Relaxed structures from a DFT study of these cases:
- an O vacancy with added H near the interface of amorphous HfO2 on amorphous In3GaZn2O8
- an O vacancy near the interface of amorphous HfO2 on amorphous In3GaZn2O8

They can include metastable forms and reference structures, such as a clean host or a free molecule. Learned potentials proposed many of the starting structures, and made any amorphous part.

A periodic cell (Ga10HHf40In30O159Zn20, charge +1), relaxed in r2SCAN:
260
Lattice="11 0 0 0 11 0 0 0 26.6804" pbc="T T T"
O 4.363 5.72 0.336
In 1.743 9.26 0.315
O 5.098 10.968 0.492
O 3.494 8.243 0.724
Ga 0.822 4.087 0.751
O 10.482 5.376 0.882
In 9.607 1.833 0.956
Zn 5.068 1.843 1.076
O 0.431 7.748 1.118
O 6.985 5.276 1.419
Zn 6.904 7.375 1.44
O 8.855 7.33 1.545
O 7.432 9.657 1.482
In 9.626 9.373 1.82
O 0.538 2.615 1.881
O 0.707 10.183 1.928
O 1.928 5.025 2.018
In 4.853 9.492 1.98
In 1.822 0.961 2.107
In 3.666 6.471 2.124
In 8.869 5.262 2.323
Zn 7.247 0.371 2.381
O 3.544 2.167 2.375
Ga 0.749 6.454 2.431
O 9.254 0.393 2.471
O 6.376 2.219 2.533
Zn 5.93 4.088 2.485
O 9.103 3.192 2.726
O 5.393 7.586 2.756
O 3.137 10.406 2.949
O 2.14 7.322 3.313
Zn 3.015 3.764 3.354
O 4.582 4.989 3.481
O 5.792 10.652 3.559
O 10.519 5.863 3.664
Zn 4.321 0.9 3.752
In 1.577 9.232 3.776
Zn 7.757 2.42 3.947
In 10.947 3.435 3.947
O 10.287 9.049 3.906
O 0.712 1.301 4.185
O 7.881 5.605 4.215
In 9.991 0.112 4.514
In 5.773 6.553 4.657
In 9.259 7.348 4.713
O 8.026 0.654 4.903
O 1.832 3.804 4.891
O 7.29 8.044 4.924
In 6.659 9.9 5.343
O 3.557 1.432 5.388
O 7.032 3.069 5.638
O 9.764 3.671 5.639
O 3.877 6.865 5.745
Ga 8.055 4.639 5.836
O 1.901 9.164 5.833
In 1.578 1.502 6.139
In 2.59 5.255 6.223
O 6.287 5.444 6.342
O 4.757 9.715 6.378
O 10.778 0.123 6.49
O 9.897 7.979 6.594
Ga 3.425 8.42 6.587
Ga 4.254 0.456 6.778
Zn 5.454 3.554 6.798
In 7.631 1.411 6.89
Zn 0.323 9.226 6.935
O 7.512 10.344 7.208
O 5.576 1.548 7.405
O 8.772 5.36 7.444
O 0.959 5.59 7.44
O 3.756 4.122 7.478
In 10.523 4.029 7.648
O 2.736 0.503 7.801
O 0.836 2.366 7.944
Ga 9.094 7.11 7.953
O 9.063 2.309 8.052
Zn 6.438 6.017 8.133
O 2.98 8.122 8.414
In 10.358 0.609 8.51
O 6.329 4.031 8.743
O 7.482 7.584 8.761
O 0.55 9.768 8.856
Zn 1.297 6.625 9.009
In 7.019 9.712 9.092
Zn 2.151 2.088 9.342
In 2.657 10.047 9.323
Zn 5.396 1.292 9.376
O 10.292 7.033 9.376
In 4.345 4.447 9.483
O 7.264 1.086 9.716
In 8.005 3.263 9.664
O 9.086 9.944 9.741
O 4.868 10.371 9.651
O 9.998 4.233 9.819
O 5.277 6.405 9.752
O 4.021 2.457 9.94
O 2.665 5.599 10.166
Ga 10.568 8.797 10.232
In 3.632 7.461 10.447
O 10.399 1.183 10.49
O 2.312 0.509 10.733
O 1.313 7.849 10.706
Ga 9.675 5.863 10.835
In 6.915 7.091 10.982
O 7.848 5.181 11.071
In 8.531 0.428 11.24
O 1.665 2.996 11.193
O 6.627 9.168 11.191
O 8.984 7.523 11.505
In 10.603 3.012 11.554
Ga 5.082 10.125 11.602
O 3.487 9.09 11.733
Zn 0.736 0.338 11.773
O 8.472 2.582 11.758
In 3.562 1.927 11.951
In 2.097 4.827 12.043
O 10.824 9.62 12.026
O 4.114 4.061 12.211
O 10.805 5.184 12.214
O 5.456 0.914 12.281
Zn 7.581 3.962 12.557
O 5.378 6.853 12.568
In 1.457 8.367 12.746
O 10.854 1.481 13.105
O 8.174 10.687 13.145
In 9.147 8.735 13.174
Ga 4.913 5.253 13.296
O 2.25 6.457 13.456
O 2.639 0.981 13.594
O 5.207 9.902 13.723
O 10.745 7.573 13.917
O 1.292 3.906 13.96
O 6.562 4.549 13.957
Zn 5.805 8.1 13.985
Hf 6.352 0.475 14.219
Hf 0.201 5.671 14.262
Zn 3.371 10.35 14.337
O 7.691 7.859 14.419
Zn 9.738 0.66 14.564
Hf 1.189 2.023 14.64
O 2.238 8.772 14.732
Zn 7.739 6.014 14.84
O 9.43 5.086 15.02
O 4.222 5.304 15.036
O 5.207 2.031 15.106
O 8.042 0.613 15.421
Hf 3.069 7.011 15.432
O 0.43 10.916 15.375
O 10.406 2.383 15.564
O 4.834 8.008 15.706
Hf 5.667 3.949 15.894
H 7.776 8.039 15.927
O 1.303 6.051 15.991
O 2.428 2.342 16.236
O 5.838 10.838 16.193
O 3.109 10.708 16.305
O 6.685 5.601 16.44
O 7.398 2.929 16.466
Hf 9.294 3.695 16.53
Hf 1.333 9.784 16.663
Hf 4.274 1.227 16.86
O 7.638 8.112 16.94
Hf 5.7 9.032 17.223
Hf 7.726 0.96 17.343
O 4.476 3.501 17.4
O 2.554 7.847 17.381
O 10.769 8.254 17.394
O 0.165 4.191 17.557
O 9.437 10.771 17.7
Hf 2.052 3.357 17.905
Hf 0.87 6.588 17.931
O 8.773 4.921 18.055
O 9.234 2.203 18.205
O 5.887 1.338 18.309
Hf 7.092 6.08 18.347
Hf 9.053 8.878 18.377
O 5.37 7.482 18.498
O 7.182 10.073 18.53
O 1.255 10.732 18.46
O 4.455 9.977 18.556
O 3.333 1.871 18.681
O 2.243 5.186 18.823
O 0.878 2.223 19.11
Hf 10.489 0.644 19.237
O 6.046 4.789 19.27
Hf 10.113 3.783 19.448
Hf 5.212 3.026 19.493
O 8.354 7.285 19.477
Hf 3.667 8.196 19.485
O 10.726 5.921 19.567
O 1.525 7.715 19.75
O 10.046 9.526 19.99
Hf 2.492 0.706 20.131
Hf 5.911 10.769 20.08
O 6.823 2.43 20.493
O 8.654 4.569 20.611
O 4.502 1.086 20.748
O 9.819 2.024 20.682
O 3.652 6.619 20.742
Hf 1.56 5.773 20.772
O 2.701 9.741 20.757
O 5.083 9.097 20.935
O 0.613 0.226 21.011
O 0.469 4.034 21.079
O 4.279 3.743 21.155
Hf 9.3 6.378 21.167
Hf 0.699 9.111 21.246
O 7.356 10.685 21.396
O 2.277 1.965 21.735
O 0.127 7.006 21.905
Hf 7.541 3.486 21.976
Hf 0.278 2.152 22.141
O 8.041 7.633 22.092
Hf 4.438 5.522 22.305
O 6.443 5.2 22.373
O 2.281 5.647 22.62
Hf 4.146 2.177 22.684
Hf 3.914 9.153 22.655
Hf 8.217 9.546 22.689
O 1.976 8.586 22.841
O 10.239 9.412 22.795
O 8.891 5.351 23.018
O 4.177 0.06 23.12
O 6.212 2.374 23.204
O 8.955 2.609 23.238
O 4.846 7.389 23.288
O 0.593 0.69 23.735
O 4.059 4.058 23.653
O 0.469 3.274 23.825
Hf 7.279 6.594 23.816
Hf 1.366 6.904 23.905
O 8.64 10.935 24.237
O 7.29 8.654 24.268
O 3.223 1.86 24.573
Hf 9.744 4.221 24.553
Hf 7.534 1.699 24.658
Hf 10.513 10.251 24.732
O 6.14 0.197 24.894
O 10.946 5.914 24.911
O 3.786 9.2 24.854
O 5.771 5.79 24.99
O 2.822 6.32 25.085
Hf 4.128 0.131 25.282
Hf 1.182 1.887 25.304
O 0.604 8.512 25.257
O 8.023 3.528 25.417
O 8.441 6.237 25.447
Hf 3.86 4.296 25.63
Hf 4.516 7.38 25.628
Hf 7.276 9.915 26.106
O 10.849 0.554 26.219
O 10.579 3.108 26.17
O 9.286 9.15 26.208
O 5.297 3.111 26.334
O 2.152 3.525 26.284
Zn 6.747 4.652 26.309
Hf 10.033 7.118 26.372
O 2.388 0.302 26.488
O 7.936 0.977 26.6
O 6.079 8.271 26.554

A periodic cell (Ga10HHf40In30O159Zn20, charge +3), relaxed in r2SCAN:
260
Lattice="11 0 0 0 11 0 0 0 26.6804" pbc="T T T"
In 1.753 9.241 0.307
O 4.389 5.711 0.354
O 5.118 10.962 0.515
O 3.499 8.231 0.745
Ga 0.849 4.066 0.753
O 10.523 5.372 0.91
In 9.636 1.813 0.956
Zn 5.089 1.836 1.075
O 0.433 7.756 1.139
O 7.01 5.265 1.431
Zn 6.924 7.361 1.45
O 7.458 9.635 1.498
O 8.874 7.316 1.586
In 9.647 9.366 1.812
O 0.582 2.599 1.909
O 0.728 10.175 1.944
In 1.87 0.934 2.045
O 1.953 5.013 2.016
In 4.875 9.471 1.976
In 3.677 6.467 2.128
Zn 7.249 0.378 2.315
In 8.893 5.239 2.325
O 3.573 2.141 2.389
Ga 0.757 6.433 2.422
O 9.266 0.384 2.48
O 6.405 2.223 2.531
Zn 5.933 4.082 2.467
O 9.139 3.174 2.742
O 5.404 7.574 2.78
O 3.153 10.384 2.959
Zn 3.032 3.754 3.315
O 2.144 7.293 3.328
O 4.602 4.978 3.491
O 5.809 10.658 3.552
O 10.534 5.861 3.671
Zn 4.313 0.868 3.77
In 1.594 9.207 3.761
Zn 7.774 2.393 3.94
In 10.984 3.402 3.944
O 10.306 9.049 3.911
O 0.712 1.276 4.218
O 7.908 5.597 4.221
In 9.993 0.099 4.508
In 5.791 6.537 4.657
In 9.267 7.338 4.672
O 8.04 0.638 4.912
O 1.861 3.814 4.85
O 7.305 8.036 4.918
In 6.66 9.889 5.317
O 3.542 1.37 5.412
O 7.065 3.051 5.636
O 9.802 3.651 5.625
Ga 8.089 4.616 5.824
O 3.89 6.854 5.755
O 1.905 9.147 5.827
In 1.576 1.382 6.158
In 2.62 5.229 6.189
O 6.315 5.433 6.336
O 4.768 9.681 6.374
O 10.764 0.062 6.496
O 9.909 7.94 6.554
Ga 3.424 8.403 6.602
Ga 4.258 0.411 6.809
Zn 5.483 3.541 6.782
In 7.636 1.386 6.893
Zn 0.331 9.175 6.944
O 7.502 10.321 7.184
O 5.579 1.534 7.378
O 8.796 5.317 7.434
O 1.012 5.557 7.424
O 3.794 4.122 7.454
In 10.568 4.008 7.625
O 2.732 0.414 7.819
O 0.856 2.328 7.911
Ga 9.117 7.073 7.919
O 9.098 2.278 8.013
Zn 6.46 6.012 8.124
O 2.986 8.084 8.43
In 10.355 0.554 8.512
O 6.353 4.011 8.736
O 7.521 7.566 8.742
O 0.546 9.715 8.867
Zn 1.367 6.659 8.965
In 7.021 9.682 9.063
Zn 2.151 2.058 9.321
O 10.359 6.985 9.288
Zn 5.409 1.309 9.361
In 2.658 9.979 9.389
In 4.363 4.441 9.46
In 8.047 3.255 9.606
O 4.912 10.385 9.598
O 7.279 1.101 9.663
O 5.319 6.391 9.724
O 9.081 9.966 9.698
O 10.006 4.223 9.789
O 4.018 2.458 9.91
O 2.69 5.595 10.146
Ga 10.519 8.739 10.237
O 10.392 1.198 10.464
In 3.701 7.387 10.55
O 2.308 0.524 10.706
O 1.294 7.808 10.737
Ga 9.711 5.87 10.782
In 6.943 7.092 11.022
O 1.639 3.002 11.14
O 7.88 5.234 11.073
In 8.527 0.454 11.204
O 6.611 9.139 11.157
O 9.107 7.61 11.341
In 10.588 3.018 11.55
O 3.466 9.151 11.587
Ga 5.089 10.155 11.555
O 8.449 2.612 11.701
Zn 0.738 0.359 11.752
In 3.554 1.939 11.93
In 2.078 4.815 12.004
O 10.821 9.652 12.008
O 5.456 0.926 12.236
O 4.079 4.054 12.18
O 10.752 5.175 12.22
O 5.148 6.837 12.437
Zn 7.444 3.943 12.458
In 1.414 8.39 12.738
O 10.843 1.487 13.071
In 9.125 8.751 13.096
O 8.152 10.704 13.089
Ga 4.888 5.231 13.292
O 2.167 6.451 13.441
O 2.605 1.001 13.554
O 5.15 9.913 13.662
O 1.294 3.918 13.918
O 6.475 4.434 13.905
O 10.695 7.589 13.914
O 7.563 7.662 13.88
Zn 5.701 8.089 13.859
Hf 6.33 0.46 14.214
Hf 0.278 5.713 14.237
H 8.725 4.941 14.322
Zn 3.347 10.394 14.343
Zn 9.714 0.711 14.524
Hf 1.175 2.036 14.637
O 2.241 8.781 14.679
O 9.293 5.242 15.05
O 4.196 5.325 15.024
O 5.188 1.983 15.091
O 0.42 0.006 15.392
O 8.04 0.564 15.395
O 10.325 2.523 15.405
Hf 3.077 7.045 15.446
Zn 7.769 6.755 15.487
O 4.871 7.991 15.657
Hf 5.682 3.949 15.848
O 1.282 6.059 15.984
O 2.402 2.346 16.225
O 5.842 10.792 16.178
O 3.083 10.712 16.297
O 7.375 2.879 16.453
O 6.665 5.556 16.502
Hf 9.241 3.642 16.616
Hf 1.301 9.818 16.671
Hf 4.288 1.206 16.862
O 7.65 7.988 17.015
Hf 5.779 8.959 17.21
Hf 7.715 0.898 17.324
O 4.505 3.454 17.377
O 2.557 7.853 17.35
O 10.775 8.248 17.379
O 0.157 4.149 17.552
O 9.443 10.75 17.7
Hf 2.056 3.339 17.909
Hf 0.879 6.597 17.943
O 8.789 4.965 18.047
O 9.235 2.195 18.171
O 5.895 1.3 18.308
Hf 7.079 6.075 18.432
Hf 9.032 8.836 18.359
O 5.351 7.437 18.492
O 4.496 9.934 18.533
O 7.199 10.052 18.509
O 1.248 10.729 18.462
O 3.332 1.848 18.678
O 2.245 5.173 18.812
O 0.877 2.209 19.125
Hf 10.479 0.613 19.256
O 6.036 4.766 19.333
Hf 5.213 2.995 19.492
Hf 10.152 3.779 19.472
O 8.363 7.273 19.542
Hf 3.682 8.195 19.483
O 10.746 5.907 19.575
O 1.541 7.705 19.735
O 10.061 9.507 19.978
Hf 2.488 0.705 20.145
Hf 5.907 10.747 20.067
O 6.824 2.391 20.494
O 8.664 4.558 20.609
O 4.502 1.062 20.748
O 9.814 2.021 20.678
O 3.655 6.604 20.744
Hf 1.584 5.769 20.775
O 2.696 9.738 20.755
O 5.077 9.075 20.931
O 0.604 0.218 21.023
O 0.481 4.023 21.095
O 4.281 3.712 21.163
Hf 9.318 6.364 21.191
Hf 0.697 9.1 21.247
O 7.358 10.64 21.382
O 2.278 1.948 21.756
O 0.15 6.997 21.907
Hf 7.55 3.456 21.966
Hf 0.276 2.135 22.149
O 8.058 7.612 22.13
Hf 4.453 5.497 22.298
O 6.459 5.176 22.387
O 2.297 5.628 22.63
Hf 4.158 2.158 22.69
Hf 3.918 9.135 22.659
Hf 8.211 9.53 22.705
O 1.981 8.575 22.848
O 10.236 9.403 22.802
O 8.908 5.333 23.037
O 4.2 0.039 23.132
O 6.229 2.354 23.216
O 8.966 2.592 23.245
O 4.843 7.371 23.3
O 0.599 0.673 23.743
O 4.077 4.04 23.663
O 0.479 3.255 23.84
Hf 7.294 6.569 23.828
Hf 1.386 6.886 23.909
O 7.286 8.634 24.296
O 8.641 10.916 24.262
O 3.231 1.832 24.583
Hf 9.758 4.205 24.559
Hf 7.544 1.69 24.671
Hf 10.522 10.237 24.732
O 6.152 0.186 24.918
O 10.96 5.902 24.923
O 3.783 9.187 24.873
O 5.784 5.778 25.005
O 2.832 6.305 25.11
Hf 4.147 0.114 25.288
Hf 1.199 1.878 25.3
O 0.613 8.498 25.267
O 8.054 3.504 25.447
O 8.453 6.219 25.475
Hf 3.881 4.291 25.637
Hf 4.529 7.367 25.628
Hf 7.289 9.893 26.112
O 10.873 0.539 26.23
O 10.607 3.1 26.197
O 9.302 9.133 26.227
O 5.32 3.109 26.349
O 2.183 3.497 26.3
Zn 6.774 4.646 26.313
Hf 10.05 7.103 26.378
O 2.412 0.293 26.53
O 7.946 0.959 26.634
O 6.071 8.271 26.596

A periodic cell (Ga10HHf40In30O159Zn20, charge +3), relaxed in r2SCAN:
260
Lattice="11 0 0 0 11 0 0 0 26.6804" pbc="T T T"
In 1.75 9.236 0.309
O 4.386 5.703 0.362
O 5.107 10.96 0.524
O 3.498 8.228 0.75
Ga 0.853 4.062 0.753
O 10.524 5.367 0.917
In 9.639 1.813 0.957
Zn 5.079 1.835 1.081
O 0.431 7.754 1.143
O 7.005 5.266 1.436
Zn 6.924 7.362 1.454
O 7.452 9.63 1.5
O 8.875 7.316 1.599
In 9.645 9.368 1.813
O 0.578 2.597 1.911
O 0.726 10.176 1.945
O 1.951 5.01 2.02
In 4.869 9.474 1.986
In 1.866 0.934 2.053
In 3.671 6.466 2.133
Zn 7.243 0.38 2.307
In 8.889 5.239 2.329
O 3.568 2.143 2.398
Ga 0.752 6.429 2.425
O 9.26 0.386 2.482
O 6.402 2.228 2.527
Zn 5.925 4.087 2.474
O 9.135 3.176 2.746
O 5.4 7.576 2.78
O 3.148 10.384 2.97
Zn 3.027 3.754 3.329
O 2.137 7.291 3.334
O 4.594 4.982 3.5
O 5.807 10.665 3.557
O 10.529 5.861 3.676
Zn 4.306 0.869 3.782
In 1.585 9.206 3.765
Zn 7.764 2.397 3.941
In 10.976 3.41 3.948
O 10.301 9.06 3.91
O 0.708 1.286 4.221
O 7.899 5.614 4.219
In 9.987 0.11 4.51
In 5.78 6.554 4.66
In 9.256 7.35 4.663
O 8.036 0.653 4.922
O 1.85 3.823 4.862
O 7.295 8.051 4.932
In 6.657 9.907 5.329
O 3.535 1.387 5.418
O 7.049 3.069 5.631
O 9.787 3.659 5.628
Ga 8.075 4.631 5.821
O 3.88 6.876 5.762
O 1.894 9.164 5.832
In 1.568 1.408 6.165
In 2.605 5.252 6.192
O 6.299 5.446 6.335
O 4.761 9.703 6.382
O 10.753 0.093 6.5
O 9.894 7.978 6.539
Ga 3.415 8.426 6.61
Ga 4.25 0.433 6.82
Zn 5.467 3.562 6.788
In 7.627 1.419 6.899
Zn 0.32 9.205 6.948
O 7.49 10.354 7.198
O 5.569 1.56 7.387
O 8.784 5.351 7.419
O 0.999 5.58 7.43
O 3.776 4.146 7.46
In 10.549 4.032 7.625
O 2.721 0.438 7.826
O 0.841 2.352 7.922
Ga 9.09 7.112 7.894
O 9.076 2.314 8.034
Zn 6.441 6.036 8.119
O 2.973 8.113 8.438
In 10.338 0.589 8.515
O 6.332 4.044 8.739
O 7.501 7.595 8.736
O 0.527 9.754 8.866
Zn 1.349 6.68 8.972
In 7.006 9.712 9.074
Zn 2.134 2.084 9.333
O 10.333 7.028 9.261
Zn 5.39 1.34 9.371
In 2.636 10.008 9.4
In 4.339 4.468 9.467
In 8.015 3.299 9.638
O 4.901 10.415 9.601
O 7.258 1.159 9.688
O 5.304 6.415 9.721
O 9.059 10.012 9.708
O 9.999 4.258 9.778
O 3.993 2.487 9.914
O 2.667 5.619 10.17
Ga 10.5 8.78 10.236
O 10.391 1.226 10.471
In 3.687 7.407 10.543
O 2.289 0.561 10.718
Ga 9.689 5.918 10.727
O 1.254 7.84 10.721
In 6.928 7.118 11.014
O 7.883 5.275 11.064
In 8.516 0.516 11.212
O 1.629 3.05 11.189
O 6.591 9.156 11.159
O 9.107 7.652 11.339
In 10.581 3.045 11.534
O 3.44 9.173 11.565
Ga 5.071 10.175 11.558
O 8.461 2.679 11.725
Zn 0.727 0.401 11.783
In 3.552 1.967 11.941
O 10.813 9.693 12.012
In 2.082 4.855 12.063
O 5.433 0.938 12.241
O 4.06 4.073 12.19
O 10.706 5.223 12.19
O 5.159 6.85 12.444
Zn 7.623 4.086 12.581
In 1.419 8.427 12.717
O 10.816 1.534 13.097
In 9.11 8.811 13.088
O 8.124 10.744 13.076
Ga 4.903 5.235 13.288
O 2.154 6.5 13.425
O 2.59 1.046 13.568
O 5.137 9.914 13.64
O 6.447 4.419 13.91
O 7.597 7.691 13.908
O 10.699 7.682 13.942
Zn 5.753 8.108 13.85
O 1.214 3.983 14.008
Hf 0.047 5.759 14.13
Hf 6.326 0.453 14.219
Zn 3.351 10.446 14.343
Zn 9.712 0.704 14.565
O 2.262 8.827 14.642
Hf 1.145 2.05 14.663
O 4.187 5.323 15.022
O 5.193 1.977 15.093
O 9.406 5.298 15.166
O 8.033 0.496 15.415
Zn 7.918 6.64 15.43
Hf 3.13 7.101 15.37
O 0.429 10.98 15.37
O 10.327 2.448 15.519
O 4.898 7.99 15.631
H 1.649 4.918 15.682
Hf 5.706 3.941 15.835
O 1.401 5.837 15.928
O 5.792 10.757 16.149
O 2.392 2.428 16.23
O 3.054 10.751 16.302
O 7.417 2.867 16.413
Hf 9.243 3.753 16.526
O 6.72 5.52 16.491
Hf 1.309 9.79 16.653
Hf 4.321 1.199 16.861
O 7.666 7.933 16.994
O 2.477 7.809 17.218
Hf 5.826 8.94 17.193
Hf 7.779 0.928 17.335
O 10.761 8.143 17.345
O 4.553 3.42 17.388
O 0.178 4.198 17.573
O 9.48 10.704 17.683
Hf 2.063 3.299 17.969
Hf 0.86 6.52 17.969
O 8.754 4.854 18.135
O 9.251 2.162 18.194
O 5.93 1.278 18.301
Hf 9.041 8.792 18.328
Hf 7.08 6.049 18.417
O 5.344 7.405 18.457
O 4.514 9.896 18.523
O 7.222 10.029 18.483
O 1.259 10.677 18.461
O 3.35 1.81 18.679
O 2.276 5.15 18.819
O 0.877 2.157 19.122
Hf 10.488 0.571 19.25
O 6.034 4.764 19.359
Hf 5.236 2.981 19.492
Hf 10.111 3.727 19.46
O 8.364 7.237 19.529
Hf 3.724 8.162 19.501
O 10.743 5.889 19.586
O 1.567 7.656 19.691
O 10.076 9.451 19.962
Hf 5.922 10.72 20.044
Hf 2.503 0.654 20.137
O 6.842 2.376 20.494
O 4.52 1.024 20.741
O 9.828 1.974 20.69
O 8.701 4.524 20.673
Hf 1.59 5.732 20.786
O 3.668 6.577 20.76
O 2.708 9.693 20.753
O 5.088 9.039 20.924
O 0.62 0.176 21.019
O 0.511 3.983 21.068
O 4.294 3.684 21.169
Hf 9.317 6.352 21.198
Hf 0.701 9.068 21.236
O 7.368 10.614 21.36
O 2.295 1.908 21.739
O 0.162 6.976 21.9
Hf 7.538 3.437 21.98
Hf 0.298 2.111 22.136
O 8.049 7.603 22.124
Hf 4.462 5.472 22.312
O 6.465 5.161 22.401
O 2.299 5.607 22.64
Hf 4.163 2.128 22.689
Hf 3.923 9.111 22.662
Hf 8.218 9.519 22.698
O 1.986 8.552 22.848
O 10.242 9.385 22.795
O 4.21 0.013 23.131
O 8.916 5.352 23.067
O 6.224 2.329 23.224
O 8.954 2.587 23.255
O 4.853 7.355 23.306
O 0.609 0.656 23.74
O 4.076 4.013 23.668
O 0.478 3.236 23.829
Hf 7.294 6.567 23.838
Hf 1.387 6.872 23.915
O 7.295 8.63 24.293
O 8.644 10.909 24.256
O 3.23 1.806 24.577
Hf 9.762 4.188 24.556
Hf 7.544 1.68 24.683
Hf 10.525 10.227 24.727
O 6.153 0.172 24.928
O 10.958 5.89 24.931
O 3.78 9.17 24.875
O 5.778 5.761 25.009
O 2.833 6.291 25.113
Hf 4.147 0.096 25.293
Hf 1.202 1.865 25.298
O 0.613 8.488 25.267
O 8.061 3.495 25.46
O 8.437 6.228 25.499
Hf 3.889 4.282 25.641
Hf 4.528 7.356 25.638
Hf 7.294 9.88 26.113
O 10.871 0.532 26.224
O 10.616 3.095 26.197
O 9.306 9.128 26.23
O 5.326 3.098 26.349
O 2.189 3.485 26.301
Zn 6.783 4.643 26.318
Hf 10.048 7.095 26.383
O 2.41 0.284 26.531
O 7.95 0.948 26.64
O 6.075 8.261 26.589
